Relaxed structures: amorphous Li35Si30B27Al8 oxide

A learned potential made each cell by melting and quenching, and DFT then relaxed it at 0 K.

A cell of the glass, with its volume free (Al3B12Li15O56Si13), relaxed in r2SCAN+rVV10:
99
Lattice="10.5189 0 0 0 10.5189 0 0 0 10.5189" pbc="T T T"
Si 8.43 10.517 0.178
O 7.86 6.49 0.262
B 1.089 3.308 0.395
O 10.383 3.984 0.572
O 6.055 8.387 0.728
O 1.906 9.583 0.68
Al 6.986 4.975 0.755
O 3.286 7.237 0.761
O 9.92 10.507 0.788
O 2.159 3.492 1.284
O 7.329 0.142 1.413
O 8.004 3.797 1.71
Al 0.548 9.622 1.752
Si 6.535 9.339 1.919
Si 9.541 4.186 1.953
O 4.104 4.799 2.271
O 6.258 5.71 2.255
Li 4.024 7.932 2.331
O 0.249 8.038 2.393
Si 2.563 4.433 2.565
O 1.626 5.735 2.556
O 9.566 5.707 2.588
O 5.174 9.801 2.694
Li 7.411 2.102 2.788
B 5.011 5.728 2.819
Li 7.865 6.624 2.905
O 7.525 8.483 2.862
O 10.34 3.237 2.976
Si 0.363 6.607 3.051
O 0.872 0.051 3.231
O 4.621 6.632 3.762
O 2.497 3.692 4.011
B 9.917 2.769 4.196
Si 5.506 10.305 4.236
O 6.471 1.07 4.278
O 8.752 2.131 4.281
B 7.75 8.788 4.299
B 0.936 9.997 4.374
O 8.672 9.793 4.576
O 0.495 6.635 4.66
Li 6.054 7.272 4.844
O 8.069 7.428 4.87
O 6.367 9.105 4.874
O 4.066 10.499 4.901
Al 8.038 0.786 5.147
O 0.199 3.028 5.268
Si 1.797 3.148 5.354
O 1.126 9.431 5.461
Li 3.703 6.7 5.563
O 2.298 1.657 5.691
B 0.428 7.031 5.957
Si 3.6 0.857 6.167
B 8.477 7.61 6.184
O 4.53 5.064 6.643
O 9.79 7.423 6.583
O 4.781 1.808 6.727
O 2.107 4.075 6.653
O 5.476 7.185 6.675
O 6.962 5.262 6.799
B 5.78 5.79 6.779
O 1.56 6.893 6.756
O 8.255 0.886 6.876
O 7.698 8.212 7.124
Li 7.891 3.732 7.349
Li 1.199 9.88 7.262
O 3.185 10.345 7.373
B 9.439 1.365 7.581
Si 3.386 4.469 7.6
B 6.283 8.073 7.566
O 5.72 9.447 7.708
O 9.512 2.691 7.819
Li 8.825 9.606 7.873
O 10.317 0.374 7.97
B 4.87 2.252 8.118
Li 0.505 3.661 8.232
Li 6.951 1.078 8.305
O 6.153 2.909 8.357
Si 1.443 6.473 8.381
O 3.775 3.161 8.463
Si 4.429 10.068 8.454
O 2.858 5.602 8.649
O 0.211 5.535 8.668
O 6.317 7.402 8.854
O 4.782 1.057 9.025
O 1.6 7.85 9.231
Li 9.012 5.636 9.335
B 6.432 3.819 9.361
O 7.73 4.193 9.574
O 3.854 9.144 9.588
Li 0.501 0.738 9.72
O 8.17 1.172 9.695
Li 9.004 2.822 9.661
O 1.256 2.497 9.874
O 8.186 9.046 9.938
Li 3.182 2.275 10.059
Si 7.131 7.793 10.165
O 5.563 4.389 10.284
Si 2.657 8.393 10.397
Li 4.004 5.655 10.517

A cell of the glass, with its volume free (Al4B11Li15O56Si13), relaxed in r2SCAN+rVV10:
99
Lattice="10.3495 0 0 0 10.3495 0 0 0 10.3495" pbc="T T T"
O 6.765 0.361 0.095
O 3.446 0.633 0.347
Si 8.034 4.354 0.293
O 7.141 3.012 0.432
O 3.562 3.015 0.75
O 10.321 7.168 0.701
Al 9.899 8.835 0.72
Si 1.957 3.484 0.827
Al 1.583 6.54 0.842
Li 8.531 6.81 1.002
O 8.176 8.683 1.103
O 5.436 8.763 1.087
Si 6.815 9.544 1.258
O 1.249 2.204 1.522
O 1.795 4.914 1.505
O 0.41 10.036 1.592
O 8.72 4.737 1.711
Li 3.679 9.578 1.677
Li 4.727 7.192 1.822
O 2.763 7.548 1.832
Li 5.357 3.452 2.249
Si 1.178 0.821 2.396
O 5.418 1.608 2.43
Li 3.595 1.962 2.673
O 6.925 10.135 2.822
B 8.212 5.235 2.886
O 2.604 0.343 2.977
B 2.246 7.688 3.125
B 5.952 0.725 3.23
O 0.859 7.574 3.152
O 7.01 4.748 3.37
O 8.813 6.322 3.417
O 5.772 6.797 3.365
O 0.252 1.253 3.732
O 4.012 3.648 3.664
Li 7.214 8.322 3.912
B 6.166 5.713 4.004
O 1.794 2.997 4.104
Si 9.925 7.355 4.118
Li 9.133 0.115 4.203
O 2.98 7.881 4.24
B 2.893 3.818 4.357
O 9.073 8.661 4.404
O 5.581 0.675 4.588
B 0.948 2.072 4.627
Li 3.016 9.799 4.63
Li 4.774 7.563 4.88
Li 4.998 2.594 5.028
O 5.843 5.495 5.35
O 2.748 4.772 5.419
O 0.226 6.569 5.369
O 6.139 8.801 5.44
Li 2.135 6.613 5.498
B 6.046 10.113 5.566
O 0.842 1.838 5.954
O 8.79 1.78 6.067
O 6.603 3.124 6.206
Si 6.799 4.749 6.444
O 8.27 5.29 6.359
O 3.826 2.95 6.473
O 3.479 9.958 6.462
B 3.264 4.157 6.557
O 6.577 0.414 6.682
B 10.046 1.57 6.725
Al 9.701 6.148 6.797
Si 7.368 1.818 6.852
Li 7.269 8.33 7.025
O 1.363 8.557 7.316
O 9.948 0.171 7.363
Li 3.424 1.373 7.376
O 3.561 7.324 7.372
O 9.225 7.765 7.431
Si 2.959 8.859 7.464
O 0.372 5.025 7.629
O 3.304 4.805 7.786
Si 10.237 8.945 7.81
O 6.199 5.007 7.943
O 10.203 2.36 8.017
Li 4.806 3.504 8.158
O 7.427 2.026 8.434
Si 3.328 6.214 8.593
O 6.502 7.691 8.586
Si 0.14 3.86 8.671
O 1.793 0.727 9.003
O 3.378 9.301 9.026
Al 0.051 0.857 9.124
O 4.457 2.005 9.075
Si 6.175 6.234 9.069
O 10.159 9.36 9.395
O 9.157 4.23 9.527
O 2.104 6.548 9.518
Li 5.328 8.965 9.489
B 2.829 0.098 9.578
O 4.632 6.144 9.601
O 1.374 3.556 9.656
Si 7.635 1.642 9.995
O 9.185 1.361 10.264
B 3.906 1.925 10.256
O 7.127 5.684 10.317

A cell of the glass, with its volume free (Al3B12Li15O56Si13), relaxed in r2SCAN+rVV10:
99
Lattice="10.4899 0 0 0 10.4899 0 0 0 10.4899" pbc="T T T"
Si 8.863 6.061 0.08
O 4.603 1.994 0.186
O 1.69 3.647 0.213
B 6.962 4.031 0.385
B 2.706 4.558 0.425
B 9.799 0.141 0.459
O 0.284 9.589 0.553
B 5.873 1.744 0.714
O 6.906 2.684 0.688
O 8.072 4.72 0.685
O 6.174 7.5 1.086
Si 6.079 9.32 1.138
B 1.552 9.724 1.091
O 2.147 8.455 1.183
Li 1.192 2.072 1.307
O 6.159 0.619 1.398
O 9.858 1.145 1.414
O 8.849 7.102 1.37
O 3.447 4.458 1.572
O 2.045 0.332 1.678
Li 10.286 8.211 1.878
O 4.56 9.314 1.858
Li 3.865 0.778 2.122
O 3.825 6.74 2.142
Si 7.421 7.461 2.15
Li 8.038 0.607 2.189
Si 3.363 8.288 2.243
O 7.399 9.155 2.201
B 3.639 5.452 2.526
Li 0.492 0.329 2.88
O 1.61 3.003 3.111
O 7.238 6.589 3.438
O 10.185 9.164 3.568
O 2.808 8.629 3.716
O 4.258 2.033 3.771
O 3.614 5.048 3.817
B 0.621 2.616 3.942
O 9.88 3.188 3.936
Al 3.084 3.346 4
O 8.674 0.863 4.092
Li 7.672 5.225 4.647
Li 5.825 6.845 4.55
Si 9.196 9.848 4.619
O 0.851 1.481 4.749
Si 8.672 2.404 4.747
Li 1.077 8.19 4.666
O 7.39 3.287 4.766
O 7.891 9.016 5.04
O 0.768 6.33 5.101
O 5.292 8.579 5.081
O 6.177 0.564 5.208
Si 4.765 1.374 5.189
Al 3.63 9.112 5.18
Li 2.61 5.929 5.489
O 3.642 0.295 5.64
B 10.2 5.889 5.628
O 2.511 3.443 5.703
Si 6.49 9.503 5.692
O 10.077 10.115 5.999
O 9.115 5.486 6.121
O 6.195 5.813 6.058
Si 0.149 1.132 6.208
O 4.911 2.692 6.191
O 9.339 2.149 6.28
Li 6.545 3.699 6.316
O 2.659 8.147 6.251
Si 3.658 3.576 6.813
O 3.985 5.194 6.773
B 5.274 5.736 6.996
O 6.619 9.343 7.279
O 1.098 1.332 7.482
Li 7.863 6.136 7.485
Li 8.799 3.306 7.82
Si 2.625 8.392 7.862
O 7.085 4.104 8.135
O 1.614 9.625 8.169
B 1.745 0.469 8.337
O 4.981 0.847 8.358
O 3.618 3.127 8.373
O 1.295 4.834 8.447
O 5.546 5.949 8.353
O 1.932 7.079 8.465
O 4.083 8.619 8.457
Al 5.455 9.677 8.525
B 6.255 4.846 8.859
B 2.072 5.851 8.952
Si 3.96 1.737 9.175
O 2.52 0.986 9.35
O 9.86 3.099 9.324
O 8.3 6.743 9.26
Li 8.122 8.912 9.323
Si 0.444 4.168 9.693
O 8.86 0.079 10.015
O 2.928 5.607 10.044
O 6.25 9.416 10.024
O 5.928 4.65 10.203
Li 5.061 6.55 10.27
Li 8.797 2 10.407
O 10.392 5.499 10.489

A cell of the glass, with its volume free (Al4B12Li16O58Si13), relaxed in r2SCAN+rVV10:
103
Lattice="10.6331 0 0 0 10.6331 0 0 0 10.6331" pbc="T T T"
O 4.8 6.661 0.104
Si 8.55 7.356 0.208
O 1.706 1.027 0.259
O 3.86 10.538 0.37
O 8.851 8.941 0.59
Li 0.441 6.628 0.747
O 7.64 2.769 0.752
Si 3.35 6.605 0.805
B 2.567 0.173 0.852
Li 8.285 0.49 0.997
O 5.151 3.401 1.385
O 0.657 8.532 1.37
Li 1.539 4.021 1.465
O 3.059 8.036 1.465
O 8.258 6.637 1.656
Li 4.449 9.303 1.813
O 3.45 5.405 1.875
Si 9.871 9.215 1.87
Si 6.586 2.825 1.953
O 2.252 10.186 2.039
O 9.815 0.134 2.141
Li 0.679 1.187 2.066
O 0.334 5.433 2.123
B 1.917 8.715 2.103
O 6.433 1.269 2.45
Si 4.097 4.061 2.476
O 10.578 3.036 2.563
O 2.816 3.096 2.68
B 10.468 4.512 2.847
B 8.529 7.136 2.914
O 9.256 8.298 3.089
O 7.117 3.687 3.199
O 5.513 9.659 3.329
O 1.761 8.255 3.468
Si 5.635 0.597 3.718
B 10.016 2.987 3.838
O 4.927 4.308 3.845
O 8.032 6.52 4.014
O 4.265 1.331 4.054
O 9.863 4.34 4.133
Al 2.782 2.221 4.234
B 6.276 4.098 4.275
O 4.123 7.425 4.314
O 1.425 1.103 4.367
O 9.799 1.911 4.612
Si 2.554 7.33 4.577
Al 5.319 8.562 4.734
O 2.195 5.735 4.781
Li 1.372 9.654 4.811
B 0.16 0.92 4.871
O 6.552 0.715 5.119
B 7.896 7.171 5.256
O 2.563 3.497 5.418
O 6.818 8.012 5.402
Li 8.504 0.81 5.476
O 6.716 4.173 5.506
B 3.022 4.797 5.467
O 10.419 10.494 5.591
Li 8.592 4.763 5.674
O 1.953 8.146 5.866
O 4.721 9.667 5.957
O 4.017 5.212 6.276
O 8.703 6.936 6.31
Li 0.805 4.546 6.392
Si 5.683 0.191 6.457
Li 9.935 8.457 6.755
O 9.8 3.815 6.854
Li 5.781 3.508 7.021
O 4.875 1.505 7.06
Li 7.17 7.774 7.32
B 1.985 8.155 7.295
O 8.714 1.402 7.356
O 6.789 10.286 7.518
Li 0.215 10.523 7.559
Al 4.052 6.186 7.69
Si 9.73 2.629 7.881
O 2.996 7.524 7.914
O 0.973 8.818 7.872
O 1.089 5.296 8.114
B 4.08 1.236 8.166
O 5.561 6.97 8.152
Si 8.142 0.142 8.285
O 0.467 1.827 8.328
O 9.171 9.586 8.321
Li 9.89 5.519 8.477
O 4.159 10.553 8.602
O 3.32 2.145 8.774
O 3.645 4.979 8.926
O 6.304 3.115 9.001
O 9.012 3.185 9.259
Si 2.067 5.064 9.326
Li 10.469 8.514 9.314
Al 1.726 2.141 9.519
O 7.754 0.897 9.702
Li 4.631 3.545 9.683
Si 5.674 7.494 9.668
Si 7.58 2.583 9.756
B 4.408 10.05 9.831
O 7.229 7.326 9.948
O 9.771 6.778 10.005
O 5.308 9.047 9.99
O 1.687 3.735 10.224
O 2.077 6.274 10.484

A cell of the glass, with its volume free (Al3B12Li15O56Si13), relaxed in r2SCAN+rVV10:
99
Lattice="10.4372 0 0 0 10.4372 0 0 0 10.4372" pbc="T T T"
O 7.144 6.456 0.026
B 5.219 9.563 0.297
Si 0.554 0.631 0.394
B 1.332 7.138 0.423
Si 9.288 8.654 0.596
B 6.203 2.932 0.718
O 9.625 10.242 0.68
O 6.94 4.113 0.788
Si 7.98 5.29 0.791
O 0.15 7.68 1.046
Li 4.232 6.471 1.112
O 4.802 3.145 1.23
O 6.904 1.866 1.382
O 2.336 6.957 1.399
O 4.798 9.944 1.542
O 0.935 1.433 1.745
O 8.429 8.221 1.864
O 8.581 5.583 2.266
Al 9.637 6.968 2.609
O 5.206 6.411 2.665
B 1.836 6.92 2.715
B 7.059 1.95 2.823
Si 4.655 3.052 2.854
Si 5.128 0.155 2.965
O 0.796 6.101 2.999
O 4.174 1.469 3.172
O 6.677 0.573 3.301
Si 0.875 0.985 3.317
Li 8.23 9.372 3.329
O 1.765 10.037 3.349
O 8.388 2.283 3.389
O 6.201 3.035 3.426
O 3.598 3.947 3.62
O 9.81 0.425 3.741
Li 8.056 4.277 3.679
O 2.381 7.742 3.683
Li 1.686 4.362 3.787
B 5.241 6.228 3.899
O 9.632 7.974 4.062
B 2.119 9 4.14
O 4.749 9.513 4.122
B 8.891 1.328 4.244
O 1.251 2.2 4.281
Li 3.074 2.281 4.628
O 5.303 6.038 5.156
O 8.477 1.216 5.539
Li 3.826 4.625 5.496
O 2.165 9.213 5.521
Si 9.643 7.742 5.633
O 6.944 9.245 5.626
Si 5.401 9.698 5.603
O 8.591 4.403 5.652
O 1.788 4.926 5.723
Li 7.613 2.865 5.782
Li 0.73 3.171 5.974
O 8.362 6.772 5.99
O 5.152 0.759 6.114
B 1.636 6.15 6.186
O 0.486 6.927 6.214
O 3.918 2.766 6.294
Li 6.417 7.179 6.317
B 8.694 5.47 6.424
O 9.602 9.155 6.431
B 5.039 2.078 6.489
Al 8.171 10.205 6.505
O 4.561 8.679 6.554
Si 2.978 8.456 6.732
O 2.726 6.847 6.835
Li 0.79 10.209 6.783
O 6.194 2.637 7.055
O 0.909 1.591 7.302
Li 2.761 1.856 7.425
O 9.154 5.51 7.761
O 2.384 9.29 7.992
O 7.628 10.352 8.118
O 6.475 7.504 8.24
B 0.516 2.206 8.419
O 0.359 3.606 8.376
O 6.322 4.891 8.392
O 8.25 3.125 8.549
Si 6.633 3.318 8.465
Li 10.171 7.106 8.605
Si 9.382 4.273 8.794
Li 2.979 6.353 8.835
O 3.282 1.181 9.025
Al 7.32 8.862 8.957
Si 6.044 6.285 9.244
Si 2.938 10.101 9.336
O 8.919 8.299 9.514
O 0.229 1.649 9.639
O 1.371 6.863 9.585
O 5.98 2.498 9.704
O 4.545 6.264 9.741
O 4.228 9.252 9.824
Li 7.378 0.883 10.134
Li 4.076 2.392 10.105
O 9.286 4.901 10.276
O 6.521 9.521 10.39
O 1.706 10.002 10.409

A cell of the glass, with its volume free (Al4B11Li15O56Si13), relaxed in r2SCAN+rVV10:
99
Lattice="10.7042 0 0 0 10.7042 0 0 0 10.7042" pbc="T T T"
O 8.428 10.426 0.006
O 0.189 1.666 0.191
O 4.153 10.678 0.178
Si 10.35 6.389 0.42
B 3.291 9.664 0.387
Si 7.961 4.517 0.589
O 0.932 5.45 0.626
Si 2.421 4.771 0.727
O 6.583 5.443 0.657
O 7.514 7.654 0.686
O 2.268 3.13 0.802
B 6.378 6.858 0.791
O 5.151 7.25 1.09
B 8.565 10.615 1.31
Si 1.202 2.047 1.401
O 1.925 0.669 1.829
O 8.619 1.176 1.835
O 3.11 9.364 1.765
O 8.492 3.952 1.968
O 9.77 7.071 1.953
Si 8.324 8.013 2.035
O 3.021 5.273 2.17
O 8.707 9.536 2.237
Li 4.979 5.587 2.263
B 2.546 10.375 2.503
O 0.306 2.665 2.566
Li 4.564 8.319 2.596
Al 9.238 2.53 2.679
O 1.203 7.094 2.9
O 7.516 7.313 3.246
B 10.616 7.262 3.268
Si 2.447 6.185 3.431
O 5.253 4.843 3.945
O 3.611 7.171 3.875
O 2.642 10.278 3.87
Li 3.595 3.845 4.022
O 2.939 2.189 4.096
O 5.993 8.945 4.055
B 6.766 7.817 4.327
Li 1.039 2.483 4.354
O 9.159 2.476 4.394
O 10.028 7.552 4.38
O 1.96 5.082 4.492
Si 3.298 0.831 4.804
B 6.1 4.263 4.791
O 7.463 4.46 4.77
Li 8.488 6.261 4.776
O 4.885 0.455 4.915
Li 2.922 8.607 4.857
Li 4.856 6.526 5.178
Si 8.784 3.683 5.357
O 9.848 4.904 5.399
Si 5.44 9.719 5.446
O 6.78 7.159 5.475
O 5.595 3.461 5.838
Al 0.85 4.762 5.839
O 4.263 8.862 6.095
O 1.036 3.084 6.193
O 2.581 0.679 6.256
O 6.711 9.849 6.429
Li 10.144 8.096 6.538
O 8.725 0.347 6.745
O 8.506 3.093 6.834
O 4.483 5.578 6.868
B 8.008 9.857 6.893
O 1.256 5.946 7.009
Al 2.174 2.168 7.105
Si 4.834 3.996 7.144
Li 6.746 7.751 7.358
Li 3.425 9.947 7.405
O 3.545 3.166 7.548
O 8.539 8.777 7.491
Si 8.539 1.69 7.601
B 1.815 7.003 7.577
O 1.108 8.181 7.739
B 4.341 6.537 7.897
O 3.087 7.056 8.132
O 7.141 1.579 8.425
O 4.439 0.214 8.499
O 5.813 3.948 8.484
O 1.681 1.79 8.747
O 9.694 1.791 8.733
O 5.351 6.872 8.697
Si 6.352 2.646 9.32
O 0.259 10.262 9.282
Si 0.349 1.151 9.356
Al 1.064 8.752 9.41
Li 9.007 9.296 9.382
Li 3.237 3.001 9.556
B 4.566 0.627 9.707
Li 5.28 5.297 9.827
O 5.093 1.951 10.052
Li 3.934 7.314 10.085
O 10.634 7.672 10.228
O 2.635 8.891 10.188
O 7.488 3.259 10.346
O 3.446 5.061 10.262
Li 8.713 1.595 10.584
O 9.122 5.455 10.618
